Relaxed crystal structures

CaCuF4 (I4/mcm), relaxed in PBE:
{"group": "I4/mcm", "cell": {"a": 5.494, "c": 10.418}, "sites": [["Ca", "4a", 0, 0, 0.25], ["Cu", "4d", 0, 0.5, 0], ["F", "16l", 0.177, 0.677, 0.1286]]}

CaCrF4 (I4/mcm), relaxed in PBE:
{"group": "I4/mcm", "cell": {"a": 5.521, "c": 10.656}, "sites": [["Ca", "4a", 0, 0, 0.25], ["Cr", "4d", 0, 0.5, 0], ["F", "16l", 0.1806, 0.6806, 0.1304]]}

CuMnF6 (P-1), relaxed in PBE:
{"group": "P-1", "cell": {"a": 5.422, "b": 5.411, "c": 5.22, "alpha": 57.78, "beta": 57.71, "gamma": 54.4}, "sites": [["Mn", "1a", 0, 0, 0], ["Cu", "1h", 0.5, 0.5, 0.5], ["F", "2i", 0.7576, 0.1217, 0.3636], ["F", "2i", 0.3602, 0.7593, 0.1243], ["F", "2i", 0.1001, 0.3403, 0.7828]]}

CuMnF4 (C2/m), relaxed in PBE:
{"group": "C2/m", "cell": {"a": 6.881, "b": 6.736, "c": 3.309, "beta": 95.46}, "sites": [["Cu", "2a", 0, 0, 0], ["Mn", "2d", 0, 0.5, 0.5], ["F", "4g", 0, 0.3018, 0], ["F", "4i", 0.2127, 0, 0.4404]]}

CuFeF6 (R-3), relaxed in PBE:
{"group": "R-3", "cell": {"a": 5.316, "c": 13.282}, "sites": [["Fe", "3a", 0, 0, 0], ["Cu", "3b", 0, 0, 0.5], ["F", "18f", 0.1019, 0.3252, 0.0814]]}

CaFeF5 (C2/c), relaxed in PBE:
{"group": "C2/c", "cell": {"a": 9.121, "b": 6.572, "c": 7.761, "beta": 115.2}, "sites": [["Fe", "4a", 0, 0, 0], ["Ca", "4e", 0, 0.5432, 0.25], ["F", "4e", 0, 0.9233, 0.25], ["F", "8f", -0.0109, 0.2969, 0.0293], ["F", "8f", 0.2297, 1.0194, 0.1178]]}

CuFeF5 (C2/c), relaxed in PBE:
{"group": "C2/c", "cell": {"a": 12.672, "b": 6.968, "c": 7.315, "beta": 124.61}, "sites": [["Fe", "4a", 0, 0, 0], ["Cu", "4c", 0.25, 0.25, 0], ["F", "4e", 0, 0.1054, 0.25], ["F", "8f", 0.1151, 0.2023, 0.0346], ["F", "8f", 0.8527, 0.1583, 0.796]]}

CuFeF5 (P2/m), relaxed in PBE:
{"group": "P2/m", "cell": {"a": 4.922, "b": 8.371, "c": 5.333, "beta": 102.08}, "sites": [["Fe", "2i", 0, 0.1832, 0], ["Cu", "1e", 0.5, 0.5, 0], ["Cu", "1g", 0.5, 0, 0.5], ["F", "2m", 0.1963, 0, 0.8705], ["F", "4o", 0.2269, 0.3412, 0.8826], ["F", "4o", 0.2673, 0.1653, 0.3206]]}

CuFeF5 (P-1), relaxed in PBE:
{"group": "P-1", "cell": {"a": 5.16, "b": 7.701, "c": 5.723, "alpha": 62.39, "beta": 95.87, "gamma": 70.9}, "sites": [["Fe", "2i", 0.8701, 0.2204, -0.008], ["Cu", "2i", 0.5908, 0.7854, 0.5113], ["F", "2i", 0.9003, 0.9126, 0.1891], ["F", "2i", 0.2888, 0.0957, 0.2781], ["F", "2i", 0.4751, 0.7069, 0.2637], ["F", "2i", 0.714, 0.273, 0.2381], ["F", "2i", 0.1257, 0.5052, 0.2365]]}

CaMnF5 (C2/c), relaxed in PBE:
{"group": "C2/c", "cell": {"a": 9.113, "b": 6.393, "c": 8.076, "beta": 116.5}, "sites": [["Mn", "4a", 0, 0, 0], ["Ca", "4e", 0, 0.5438, 0.25], ["F", "4e", 0, 0.9034, 0.25], ["F", "8f", 0.9914, 0.295, 0.0335], ["F", "8f", 0.2254, 0.0135, 0.1158]]}
